Relaxed point defects in Sr4Pd5Zn3 (P-6m2)

Each is one defect in a periodic cell, named by the atoms that it adds and removes. Nearby atoms may have rearranged, and its site needn't be the most stable one. Unless it was free, the lattice is the bulk crystal's, which may come from another functional.

One interstitial H atom (HPd15Sr12Zn9), relaxed in r2SCAN with the lattice free:
37
Lattice="-6.5912 -3.8054 0 6.5912 -3.8055 0 0 0 17.2283" pbc="T T T"
Pd -2.19 -6.296 0.02
Pd 2.203 -6.293 0.02
Pd 0.006 -5.026 0.034
Pd 4.4 -5.026 0.034
Pd 0.005 -2.49 0.02
Sr 0.035 -7.58 2.064
Sr -2.22 -3.775 2.064
Sr 2.203 -3.724 2.064
Pd -2.168 -6.308 4.277
Pd 2.203 -6.268 4.277
Zn 0.006 -5.026 4.254
Zn 4.4 -5.026 4.254
Pd -0.017 -2.503 4.277
Zn -4.388 -5.026 4.469
Sr -0.012 -7.553 6.456
Sr 2.203 -3.779 6.456
Sr -2.173 -3.747 6.456
H -4.388 -5.026 6.607
Pd -4.388 -5.026 8.426
Zn -2.191 -6.295 8.652
Zn 2.203 -6.294 8.652
Pd 0.006 -5.026 8.66
Pd 4.4 -5.026 8.66
Zn 0.006 -2.49 8.652
Sr 0.019 -7.571 10.795
Sr -2.203 -3.765 10.795
Sr 2.203 -3.744 10.795
Pd -2.19 -6.295 12.942
Pd 2.203 -6.294 12.942
Pd 0.005 -2.49 12.942
Zn -4.388 -5.026 12.993
Zn 0.006 -5.026 12.951
Zn 4.4 -5.026 12.951
Sr -0.006 -7.556 15.209
Sr -2.179 -3.751 15.209
Sr 2.203 -3.772 15.209
Pd -4.388 -5.026 17.209

One interstitial F atom (FPd40Sr32Zn24), relaxed in r2SCAN with the lattice free:
97
Lattice="4.4076 7.6343 0 4.4076 -7.6343 0 0 0 -34.1025" pbc="T T T"
Sr 4.409 0.01 -32.096
Sr 2.234 3.843 -32.123
Sr 6.585 3.843 -32.123
Sr 4.409 7.611 -32.123
Zn 4.409 -5.08 -30.112
Pd 4.409 -2.482 -29.992
Pd 2.251 1.256 -29.992
Pd 6.567 1.256 -29.992
Zn 2.191 -1.271 -29.866
Zn 6.628 -1.271 -29.866
Zn 4.409 2.572 -29.866
Pd 4.409 5.099 -29.78
F 4.409 -5.08 -27.866
Sr 4.409 -7.512 -27.753
Sr 2.304 -3.864 -27.753
Sr 6.515 -3.864 -27.753
Sr 4.409 0.01 -27.726
Zn 4.409 5.099 -25.677
Pd 2.208 -1.261 -25.585
Pd 6.611 -1.261 -25.585
Pd 4.409 2.552 -25.585
Zn 4.409 -2.524 -25.465
Zn 2.215 1.277 -25.465
Zn 6.604 1.277 -25.465
Pd 4.409 -5.08 -25.166
Sr 4.409 0.01 -23.375
Sr 2.248 3.851 -23.383
Sr 6.571 3.851 -23.383
Sr 4.409 7.595 -23.383
Zn 4.409 -5.08 -21.327
Pd 4.409 -2.53 -21.294
Pd 2.21 1.279 -21.294
Pd 6.609 1.279 -21.294
Pd 4.409 5.099 -21.256
Zn 2.207 -1.262 -21.249
Zn 6.612 -1.262 -21.249
Zn 4.409 2.553 -21.249
Sr 4.409 -7.607 -19.078
Sr 2.221 -3.816 -19.078
Sr 6.598 -3.816 -19.078
Sr 4.409 0.01 -19.073
Pd 4.409 5.099 -17.051
Pd 4.409 -5.08 -17.017
Pd 4.409 -2.535 -17.028
Pd 2.205 -1.263 -17.037
Pd 6.614 -1.263 -17.037
Pd 2.206 1.282 -17.028
Pd 6.613 1.282 -17.028
Pd 4.409 2.555 -17.037
Sr 2.199 -3.804 -14.985
Sr 0.002 0.002 -14.985
Sr 4.409 0.01 -14.984
Sr 2.212 3.83 -14.985
Zn 4.409 -5.08 -12.809
Pd 4.409 -2.536 -12.773
Zn 2.206 -1.263 -12.797
Zn 6.613 -1.263 -12.797
Pd 2.205 1.282 -12.773
Pd 6.614 1.282 -12.773
Zn 4.409 2.554 -12.797
Pd 4.409 5.099 -12.762
Sr 4.409 -7.621 -10.682
Sr 2.209 -3.809 -10.682
Sr 6.61 -3.809 -10.682
Sr 4.409 0.01 -10.681
Pd 2.206 -1.263 -8.55
Pd 6.613 -1.263 -8.55
Pd 4.409 2.554 -8.55
Zn 4.409 5.099 -8.557
Pd 4.409 -5.08 -8.544
Zn 4.409 -2.535 -8.546
Zn 2.206 1.282 -8.546
Zn 6.613 1.282 -8.546
Sr 4.409 -7.63 -6.416
Sr 2.201 -3.805 -6.416
Sr 6.617 -3.805 -6.416
Sr 4.409 0.01 -6.413
Zn 4.409 -5.08 -4.312
Pd 4.409 -2.535 -4.331
Zn 2.206 -1.263 -4.292
Zn 6.613 -1.263 -4.292
Pd 2.206 1.282 -4.331
Pd 6.613 1.282 -4.331
Zn 4.409 2.554 -4.292
Pd 4.409 5.099 -4.319
Sr 4.409 -7.613 -2.114
Sr 2.215 -3.813 -2.114
Sr 6.603 -3.813 -2.114
Sr 4.409 0.01 -2.105
Pd 4.409 -5.08 -0.064
Pd 4.409 -2.536 -0.055
Pd 2.207 -1.262 -0.072
Pd 6.612 -1.262 -0.072
Pd 2.205 1.282 -0.055
Pd 6.614 1.282 -0.055
Pd 4.409 2.552 -0.072
Pd 4.409 5.099 -0.094

One interstitial He atom (HePd40Sr32Zn24), relaxed in r2SCAN with the lattice free:
97
Lattice="4.413 7.6435 0 4.413 -7.6435 0 0 0.0002 -33.9773" pbc="T T T"
Sr 6.619 -3.803 -31.93
Sr 4.436 0.032 -31.946
Sr 8.803 0.032 -31.946
Sr 6.619 3.812 -31.946
He 2.206 -1.264 -31.78
Zn 4.413 -5.077 -29.737
Zn 6.619 -1.255 -29.737
Pd 6.619 1.293 -29.739
Zn 4.413 2.567 -29.737
Pd 4.418 -2.532 -29.644
Pd 2.206 1.298 -29.644
Pd 4.408 5.112 -29.644
Zn 2.206 -1.255 -29.415
Sr 6.619 -3.803 -27.599
Sr 4.461 0.047 -27.57
Sr 8.778 0.047 -27.57
Sr 6.619 3.785 -27.571
Zn 4.411 -2.528 -25.468
Pd 2.206 -1.255 -25.484
Zn 2.206 1.291 -25.468
Zn 4.415 5.116 -25.468
Pd 4.414 -5.076 -25.448
Pd 6.619 -1.256 -25.448
Zn 6.619 1.293 -25.403
Pd 4.412 2.568 -25.448
Sr 2.206 -3.788 -23.321
Sr 6.619 -3.803 -23.329
Sr 0.013 0.012 -23.321
Sr 4.4 0.012 -23.321
Zn 4.411 -5.077 -21.213
Pd 4.414 -2.529 -21.237
Zn 2.206 -1.255 -21.195
Zn 6.619 -1.253 -21.213
Pd 2.206 1.294 -21.237
Pd 6.619 1.293 -21.245
Zn 4.414 2.566 -21.213
Pd 4.412 5.114 -21.237
Sr 4.409 -7.622 -19.025
Sr 2.206 -3.808 -19.025
Sr 6.619 -3.803 -19.027
Sr 4.417 0.021 -19.025
Pd 4.413 -5.077 -16.982
Pd 4.413 -2.529 -16.985
Pd 2.206 -1.255 -16.988
Pd 6.619 -1.255 -16.982
Pd 2.206 1.293 -16.985
Pd 6.619 1.293 -16.978
Pd 4.413 2.567 -16.982
Pd 4.413 5.115 -16.985
Sr 4.415 -7.626 -14.939
Sr 2.206 -3.8 -14.939
Sr 6.619 -3.803 -14.94
Sr 4.411 0.018 -14.939
Zn 4.413 -5.077 -12.76
Zn 2.206 -1.255 -12.752
Zn 6.619 -1.255 -12.76
Zn 4.413 2.567 -12.76
Pd 4.413 -2.529 -12.727
Pd 2.206 1.293 -12.727
Pd 6.619 1.293 -12.731
Pd 4.413 5.115 -12.728
Sr 4.409 -7.623 -10.642
Sr 2.206 -3.807 -10.642
Sr 6.619 -3.803 -10.645
Sr 4.417 0.021 -10.642
Pd 4.413 -5.077 -8.511
Zn 4.414 -2.529 -8.517
Pd 2.206 -1.255 -8.52
Pd 6.619 -1.255 -8.511
Zn 2.206 1.293 -8.517
Zn 6.619 1.293 -8.5
Pd 4.413 2.566 -8.511
Zn 4.412 5.114 -8.517
Sr 2.206 -3.791 -6.382
Sr 6.619 -3.803 -6.387
Sr 0.011 0.013 -6.382
Sr 4.402 0.013 -6.382
Zn 4.417 -5.075 -4.28
Pd 4.415 -2.531 -4.298
Zn 6.619 -1.26 -4.28
Pd 2.206 1.295 -4.298
Pd 6.619 1.293 -4.317
Zn 4.409 2.569 -4.28
Pd 4.41 5.113 -4.298
Zn 2.206 -1.255 -4.227
Sr 6.619 -3.803 -2.064
Sr 4.445 0.037 -2.099
Sr 8.794 0.037 -2.099
Sr 6.619 3.804 -2.099
Pd 2.206 -1.255 -0.322
Pd 4.416 -5.075 0.002
Pd 4.407 -2.526 -0.045
Pd 6.619 -1.259 0.002
Pd 2.206 1.285 -0.045
Pd 6.619 1.293 0.003
Pd 4.41 2.568 0.002
Pd 4.419 5.118 -0.045

One interstitial O atom (OPd40Sr32Zn24), relaxed in r2SCAN with the lattice free:
97
Lattice="4.4036 7.6272 0 4.4036 -7.6272 0 0 0.0001 -34.1811" pbc="T T T"
Sr 2.201 -3.809 -32.166
Sr 6.604 -3.806 -32.166
Sr 4.405 0.003 -32.166
Sr 8.803 0.003 -32.166
Zn 4.396 -5.077 -29.971
Zn 2.201 -1.274 -29.971
Zn 6.604 -1.267 -29.964
Pd 2.201 1.276 -29.999
Zn 4.408 2.55 -29.971
Pd 4.403 -2.538 -29.945
Pd 6.604 1.275 -29.945
Pd 4.402 5.089 -29.945
Sr 2.201 -3.809 -27.822
Sr 0.005 0.008 -27.845
Sr 4.396 0.008 -27.845
Sr 2.201 3.81 -27.845
Pd 4.335 -5.042 -25.823
Pd 2.201 -1.345 -25.823
Pd 4.47 2.586 -25.823
Zn 2.201 1.276 -25.691
Zn 4.424 -2.526 -25.647
Pd 6.604 -1.267 -25.647
Zn 6.604 1.251 -25.647
Zn 4.381 5.101 -25.647
O 2.201 1.276 -23.723
Sr 2.201 -3.809 -23.483
Sr 0.142 0.087 -23.491
Sr 4.259 0.087 -23.491
Sr 2.201 3.652 -23.491
Pd 4.396 -2.542 -21.375
Zn 6.604 -1.267 -21.421
Pd 6.604 1.283 -21.375
Pd 4.409 5.086 -21.375
Zn 4.387 -5.072 -21.227
Zn 2.201 -1.284 -21.227
Zn 4.417 2.555 -21.227
Pd 2.201 1.276 -21.146
Sr 2.201 -3.809 -19.08
Sr 6.604 -3.803 -19.087
Sr 4.407 0.001 -19.087
Sr 8.801 0.001 -19.087
Pd 4.402 -5.08 -17.028
Pd 4.402 -2.538 -17.031
Pd 2.201 -1.267 -17.028
Pd 6.604 -1.267 -17.022
Pd 2.201 1.276 -17.012
Pd 6.604 1.276 -17.031
Pd 4.403 2.547 -17.028
Pd 4.403 5.089 -17.031
Sr 4.406 -7.621 -14.976
Sr 2.201 -3.809 -14.98
Sr 6.604 -3.814 -14.976
Sr 4.398 0.007 -14.976
Zn 4.402 -5.08 -12.786
Pd 4.402 -2.538 -12.759
Zn 2.201 -1.267 -12.786
Zn 6.604 -1.267 -12.791
Pd 6.604 1.276 -12.759
Zn 4.403 2.547 -12.786
Pd 4.403 5.089 -12.759
Pd 2.201 1.276 -12.743
Sr 4.401 -7.624 -10.666
Sr 2.201 -3.809 -10.667
Sr 6.604 -3.808 -10.666
Sr 4.404 0.004 -10.666
Pd 4.402 -5.08 -8.531
Zn 4.403 -2.538 -8.53
Pd 2.201 -1.267 -8.531
Pd 6.604 -1.267 -8.526
Zn 2.201 1.275 -8.53
Zn 6.604 1.275 -8.53
Pd 4.402 2.547 -8.531
Zn 4.402 5.089 -8.53
Sr 4.404 -7.622 -6.392
Sr 2.201 -3.809 -6.392
Sr 6.604 -3.811 -6.392
Sr 4.401 0.005 -6.392
Zn 4.402 -5.081 -4.268
Pd 4.402 -2.538 -4.3
Zn 2.201 -1.267 -4.268
Zn 6.604 -1.267 -4.274
Pd 2.201 1.275 -4.298
Pd 6.604 1.275 -4.3
Zn 4.402 2.547 -4.268
Pd 4.402 5.089 -4.3
Sr 4.402 -7.623 -2.083
Sr 2.201 -3.809 -2.082
Sr 6.604 -3.809 -2.083
Sr 4.403 0.004 -2.083
Pd 4.402 -5.08 -0.032
Pd 4.402 -2.538 -0.032
Pd 2.201 -1.267 -0.032
Pd 6.604 -1.267 -0.032
Pd 2.201 1.275 -0.03
Pd 6.604 1.276 -0.032
Pd 4.403 2.547 -0.032
Pd 4.403 5.089 -0.032

One interstitial N atom (NPd40Sr32Zn24), relaxed in r2SCAN with the lattice free:
97
Lattice="4.4043 7.6285 0 4.4043 -7.6285 0 0 0 -34.1613" pbc="T T T"
Sr 4.406 -0.006 -32.172
Sr 2.204 3.808 -32.172
Sr 6.608 3.808 -32.164
Sr 4.406 7.622 -32.172
Zn 4.397 -5.087 -30.027
Zn 2.204 -1.288 -30.027
Zn 4.415 2.542 -30.027
Pd 4.402 -2.552 -29.905
Zn 6.608 -1.278 -29.924
Pd 2.204 1.265 -29.867
Pd 6.608 1.27 -29.905
Pd 4.41 5.077 -29.905
Sr 0.041 0.017 -27.769
Sr 4.367 0.017 -27.769
Sr 2.204 3.762 -27.769
Sr 6.608 3.808 -27.763
N 2.204 1.265 -27.741
Zn 2.204 1.265 -25.807
Zn 4.416 -2.543 -25.574
Zn 6.608 1.254 -25.574
Zn 4.396 5.085 -25.574
Pd 4.358 -5.064 -25.47
Pd 2.204 -1.333 -25.47
Pd 6.608 -1.278 -25.548
Pd 4.454 2.564 -25.47
Sr 0.044 0.018 -23.443
Sr 4.364 0.018 -23.443
Sr 2.204 3.759 -23.443
Sr 6.608 3.808 -23.446
Zn 6.608 -1.278 -21.36
Zn 4.399 -5.088 -21.304
Pd 4.408 -2.548 -21.348
Zn 2.204 -1.286 -21.304
Pd 2.204 1.265 -21.281
Pd 6.608 1.263 -21.348
Zn 4.413 2.541 -21.304
Pd 4.404 5.081 -21.348
Sr 6.608 -3.806 -19.121
Sr 4.419 -0.014 -19.121
Sr 8.798 -0.014 -19.121
Sr 6.608 3.808 -19.115
Pd 4.406 -5.092 -17.073
Pd 4.406 -2.549 -17.067
Pd 2.204 -1.277 -17.073
Pd 6.608 -1.278 -17.061
Pd 2.204 1.265 -17.083
Pd 6.608 1.266 -17.067
Pd 4.406 2.536 -17.073
Pd 4.407 5.079 -17.067
Sr 0.005 -0.004 -15.019
Sr 4.403 -0.004 -15.019
Sr 2.204 3.804 -15.019
Sr 6.608 3.808 -15.018
Zn 4.406 -5.092 -12.831
Pd 4.406 -2.549 -12.805
Zn 2.204 -1.277 -12.831
Zn 6.608 -1.278 -12.832
Pd 2.204 1.265 -12.8
Pd 6.608 1.265 -12.805
Zn 4.406 2.536 -12.831
Pd 4.406 5.08 -12.804
Sr 4.406 -0.006 -10.707
Sr 2.204 3.808 -10.707
Sr 6.608 3.808 -10.707
Sr 4.406 7.622 -10.707
Pd 4.406 -5.092 -8.564
Zn 4.406 -2.549 -8.565
Pd 2.204 -1.278 -8.564
Pd 6.608 -1.278 -8.564
Zn 2.204 1.265 -8.57
Zn 6.608 1.265 -8.565
Pd 4.406 2.537 -8.564
Zn 4.406 5.079 -8.565
Sr 4.407 -0.006 -6.43
Sr 2.204 3.809 -6.43
Sr 6.608 3.808 -6.428
Sr 4.406 7.622 -6.429
Pd 2.204 1.265 -4.351
Zn 4.405 -5.091 -4.308
Pd 4.406 -2.549 -4.34
Zn 2.204 -1.279 -4.308
Zn 6.608 -1.278 -4.31
Pd 6.608 1.266 -4.34
Zn 4.407 2.537 -4.308
Pd 4.407 5.079 -4.34
Sr 0.004 -0.005 -2.118
Sr 4.404 -0.005 -2.118
Sr 2.204 3.806 -2.118
Sr 6.608 3.808 -2.112
Pd 4.406 -5.092 -0.06
Pd 4.405 -2.549 -0.057
Pd 2.204 -1.277 -0.06
Pd 6.608 -1.278 -0.064
Pd 2.204 1.265 -0.071
Pd 6.608 1.266 -0.057
Pd 4.406 2.537 -0.06
Pd 4.407 5.079 -0.057

One interstitial B atom (BPd40Sr32Zn24), relaxed in r2SCAN with the lattice free:
97
Lattice="4.4018 7.624 0 4.4017 -7.6241 0 0 0 -33.8708" pbc="T T T"
Pd 4.242 -2.618 -33.783
Pd 6.604 1.474 -33.783
Pd 4.565 5.006 -33.783
Pd 6.604 -1.254 -33.639
Sr 2.203 -3.796 -31.813
Sr 0.015 0.024 -31.806
Sr 4.39 0.024 -31.806
Sr 2.203 3.813 -31.806
Zn 6.604 -1.254 -29.661
Zn 4.402 -5.065 -29.624
Pd 4.403 -2.525 -29.619
Zn 2.203 -1.257 -29.624
Pd 2.203 1.287 -29.589
Pd 6.604 1.287 -29.619
Zn 4.406 2.559 -29.624
Pd 4.404 5.099 -29.619
Sr 2.203 -3.796 -27.512
Sr 6.604 -3.784 -27.513
Sr 4.414 0.011 -27.513
Sr 8.795 0.011 -27.513
Pd 4.404 -5.067 -25.38
Zn 4.403 -2.525 -25.375
Pd 2.203 -1.254 -25.38
Pd 6.604 -1.254 -25.373
Zn 2.203 1.287 -25.388
Zn 6.604 1.287 -25.375
Pd 4.403 2.557 -25.38
Zn 4.404 5.099 -25.375
Sr 4.406 -7.606 -23.245
Sr 2.203 -3.796 -23.244
Sr 6.604 -3.799 -23.245
Sr 4.401 0.018 -23.245
Pd 4.404 -2.525 -21.155
Pd 2.203 1.287 -21.152
Pd 6.604 1.286 -21.155
Pd 4.403 5.099 -21.155
Zn 4.403 -5.066 -21.125
Zn 2.203 -1.255 -21.125
Zn 6.604 -1.254 -21.129
Zn 4.404 2.558 -21.125
Sr 4.407 -7.606 -18.938
Sr 2.203 -3.796 -18.939
Sr 6.604 -3.8 -18.938
Sr 4.4 0.019 -18.938
Pd 4.405 -5.067 -16.885
Pd 4.403 -2.525 -16.895
Pd 2.203 -1.253 -16.885
Pd 6.604 -1.254 -16.902
Pd 2.203 1.287 -16.87
Pd 6.604 1.287 -16.895
Pd 4.403 2.557 -16.885
Pd 4.404 5.099 -16.895
Sr 2.203 -3.796 -14.847
Sr 6.604 -3.774 -14.837
Sr 4.422 0.005 -14.837
Sr 8.787 0.005 -14.837
Zn 4.399 -5.064 -12.678
Zn 2.203 -1.26 -12.678
Pd 2.203 1.287 -12.684
Zn 4.408 2.56 -12.678
Pd 4.405 -2.524 -12.611
Zn 6.604 -1.254 -12.571
Pd 6.604 1.285 -12.611
Pd 4.402 5.1 -12.611
Sr 2.203 -3.796 -10.552
Sr 0.07 0.056 -10.523
Sr 4.335 0.056 -10.523
Sr 2.203 3.75 -10.523
Zn 4.383 -2.537 -8.479
Pd 6.604 -1.254 -8.533
Zn 6.604 1.31 -8.479
Zn 4.424 5.087 -8.479
Pd 4.405 -5.067 -8.384
Pd 2.203 -1.253 -8.384
Pd 4.402 2.557 -8.384
Zn 2.203 1.287 -8.024
Sr 6.604 -3.626 -6.33
Sr 4.551 -0.069 -6.33
Sr 8.658 -0.069 -6.33
Sr 2.203 -3.796 -6.223
Pd 2.203 1.287 -5.192
Pd 4.38 -2.539 -4.176
Zn 6.604 -1.254 -4.222
Pd 6.604 1.314 -4.176
Pd 4.427 5.085 -4.176
Zn 4.561 -5.157 -4.073
Zn 2.203 -1.073 -4.073
Zn 4.246 2.467 -4.073
Pd 2.203 1.287 -2.518
Sr 2.203 -3.796 -2.002
Sr 6.604 -3.484 -1.935
Sr 4.674 -0.14 -1.935
Sr 8.535 -0.14 -1.935
B 2.203 1.287 -0.348
Pd 4.849 -5.324 -0.107
Pd 2.203 -0.74 -0.107
Pd 3.958 2.301 -0.107

One interstitial S atom (Pd40SSr32Zn24), relaxed in r2SCAN with the lattice free:
97
Lattice="4.4158 7.6239 -0.0003 4.4158 -7.6239 0.0003 0 0.0017 -34.3392" pbc="T T T"
Sr 4.418 0.004 -32.772
Sr 2.23 3.719 -32.369
Sr 6.605 3.719 -32.369
Sr 4.418 -7.606 -32.328
S 4.418 -4.999 -30.071
Pd 4.418 -0.146 -30.074
Pd 2.086 1.3 -30.054
Pd 6.75 1.3 -30.054
Zn 4.418 2.406 -30.064
Zn 4.418 -2.614 -30.035
Zn 2.133 -1.285 -30.049
Zn 6.702 -1.285 -30.049
Pd 4.418 4.969 -30.026
Sr 4.418 -7.576 -27.904
Sr 2.218 3.695 -27.857
Sr 6.618 3.695 -27.857
Sr 4.418 -0.007 -27.392
Zn 4.418 5.055 -25.738
Pd 4.418 -5.134 -25.582
Zn 4.418 -2.622 -25.616
Pd 2.198 -1.326 -25.619
Pd 6.638 -1.326 -25.619
Pd 4.418 2.526 -25.583
Zn 2.181 1.24 -25.543
Zn 6.654 1.24 -25.543
Sr 2.228 3.798 -23.484
Sr 6.607 3.798 -23.484
Sr 4.418 7.545 -23.479
Sr 4.418 -0.059 -23.438
Zn 4.418 -5.126 -21.398
Pd 4.418 -2.583 -21.379
Pd 2.207 1.234 -21.403
Pd 6.628 1.234 -21.403
Zn 4.418 2.497 -21.359
Pd 4.418 5.044 -21.369
Zn 2.21 -1.309 -21.333
Zn 6.625 -1.309 -21.333
Sr 4.418 -0.036 -19.161
Sr 2.201 3.759 -19.17
Sr 6.635 3.759 -19.17
Sr 4.418 7.599 -19.169
Pd 4.418 -5.125 -17.111
Pd 4.418 -2.581 -17.121
Pd 2.209 -1.314 -17.128
Pd 6.626 -1.314 -17.128
Pd 2.21 1.231 -17.115
Pd 6.625 1.231 -17.115
Pd 4.418 2.499 -17.123
Pd 4.418 5.043 -17.137
Sr 4.418 -0.043 -15.072
Sr 2.214 3.774 -15.075
Sr 6.621 3.774 -15.075
Sr 4.418 7.576 -15.075
Zn 4.418 -5.123 -12.898
Pd 4.418 -2.579 -12.862
Zn 2.21 -1.311 -12.888
Zn 6.626 -1.311 -12.888
Pd 2.21 1.233 -12.861
Pd 6.625 1.233 -12.861
Zn 4.418 2.501 -12.887
Pd 4.418 5.045 -12.857
Sr 4.418 -0.041 -10.774
Sr 2.208 3.772 -10.774
Sr 6.627 3.772 -10.774
Sr 4.418 7.584 -10.774
Pd 4.418 -5.126 -8.637
Zn 4.418 -2.581 -8.639
Pd 2.209 -1.315 -8.641
Pd 6.626 -1.315 -8.641
Zn 2.21 1.23 -8.644
Zn 6.625 1.23 -8.644
Pd 4.418 2.498 -8.645
Zn 4.418 5.042 -8.64
Sr 4.418 -0.035 -6.514
Sr 2.209 3.767 -6.506
Sr 6.627 3.767 -6.506
Sr 4.418 7.59 -6.507
Zn 4.418 -5.124 -4.374
Pd 4.418 -2.581 -4.423
Zn 2.207 -1.311 -4.402
Zn 6.628 -1.311 -4.402
Pd 2.208 1.236 -4.411
Pd 6.627 1.236 -4.411
Zn 4.418 2.505 -4.385
Pd 4.418 5.046 -4.416
Sr 4.418 -0.054 -2.265
Sr 2.211 3.789 -2.199
Sr 6.624 3.789 -2.199
Sr 4.418 7.567 -2.198
Pd 2.199 -1.32 -0.165
Pd 6.636 -1.32 -0.165
Pd 2.197 1.238 -0.209
Pd 6.639 1.238 -0.209
Pd 4.418 2.52 -0.213
Pd 4.418 -5.125 -0.127
Pd 4.418 -2.595 -0.148
Pd 4.418 5.05 -0.057

One interstitial C atom (CPd40Sr32Zn24), relaxed in r2SCAN with the lattice free:
97
Lattice="-4.389 -7.6315 0.0258 -8.778 0 0 -0.0001 0.1148 -34.1004" pbc="T T T"
Pd -8.776 -5.199 -34.021
Pd -6.339 -1.219 -34.008
Pd -2.436 -1.219 -34.008
Pd -8.776 -2.533 -33.882
Sr -10.949 -3.789 -31.969
Sr -6.604 -3.789 -31.969
Sr -8.776 0.037 -32.027
Sr -4.387 0.051 -32.019
Pd -10.973 -6.324 -29.77
Pd -6.579 -6.324 -29.77
Zn -8.776 -5.052 -29.785
Zn -4.387 -5.049 -29.78
Pd -8.776 -2.508 -29.8
Pd -4.387 -2.51 -29.784
Zn -6.581 -1.231 -29.828
Zn -2.194 -1.231 -29.828
Sr -10.968 -3.763 -27.679
Sr -6.584 -3.763 -27.679
Sr -8.776 0.039 -27.696
Sr -4.387 0.04 -27.697
Pd -6.582 -1.214 -25.555
Pd -2.192 -1.214 -25.555
Zn -10.969 -6.306 -25.538
Zn -6.583 -6.306 -25.538
Pd -8.776 -5.029 -25.545
Pd -4.387 -5.03 -25.543
Zn -8.776 -2.49 -25.548
Zn -4.387 -2.489 -25.543
Sr -10.97 -3.755 -23.404
Sr -6.583 -3.755 -23.404
Sr -8.776 0.062 -23.418
Sr -4.387 0.064 -23.417
Pd -10.971 -6.294 -21.293
Pd -6.582 -6.294 -21.293
Zn -8.776 -5.018 -21.271
Zn -4.387 -5.019 -21.274
Pd -8.776 -2.478 -21.312
Pd -4.387 -2.479 -21.309
Zn -6.582 -1.203 -21.289
Zn -2.193 -1.203 -21.289
Sr -8.776 -7.555 -19.075
Sr -4.387 -7.555 -19.075
Sr -6.581 -3.737 -19.088
Sr -2.193 -3.737 -19.088
Pd -10.971 -6.276 -17.028
Pd -6.582 -6.276 -17.028
Pd -8.776 -5 -17.033
Pd -4.387 -5.001 -17.031
Pd -8.776 -2.461 -17.039
Pd -4.387 -2.461 -17.037
Pd -6.582 -1.185 -17.042
Pd -2.192 -1.185 -17.042
Sr -8.776 -7.536 -14.971
Sr -4.387 -7.537 -14.971
Sr -6.583 -3.726 -14.983
Sr -2.191 -3.726 -14.983
Zn -8.776 -4.99 -12.779
Zn -4.387 -4.99 -12.785
Pd -8.776 -2.448 -12.763
Pd -4.387 -2.45 -12.776
Zn -6.581 -1.172 -12.803
Zn -2.193 -1.172 -12.803
Pd -10.971 -6.264 -12.75
Pd -6.582 -6.264 -12.75
Sr -8.776 -7.537 -10.651
Sr -4.387 -7.527 -10.652
Sr -6.58 -3.704 -10.667
Sr -2.194 -3.704 -10.667
Zn -10.968 -6.252 -8.53
Zn -6.584 -6.252 -8.53
Pd -8.776 -4.968 -8.544
Pd -4.387 -4.978 -8.516
Zn -8.776 -2.417 -8.532
Zn -4.387 -2.437 -8.518
Pd -6.579 -1.154 -8.522
Pd -2.196 -1.154 -8.522
Sr -8.776 -7.525 -6.365
Sr -6.626 -3.709 -6.415
Sr -2.149 -3.709 -6.415
Sr -4.387 -7.477 -6.345
Zn -4.387 -4.795 -4.458
Pd -8.776 -2.534 -4.356
Pd -4.387 -2.313 -4.353
Zn -6.614 -1.146 -4.294
Zn -2.16 -1.146 -4.294
Zn -8.776 -5.13 -4.244
Pd -11.09 -6.244 -4.056
Pd -6.462 -6.244 -4.056
Pd -4.387 -5.472 -2.108
Sr -10.813 -3.693 -2.049
Sr -6.739 -3.693 -2.049
Sr -4.387 0.003 -2.006
Sr -8.776 -0.558 -1.895
C -4.387 -5.373 -0.058
Pd -11.363 -6.201 -0.013
Pd -6.19 -6.201 -0.013
Pd -4.387 -3.37 0.01
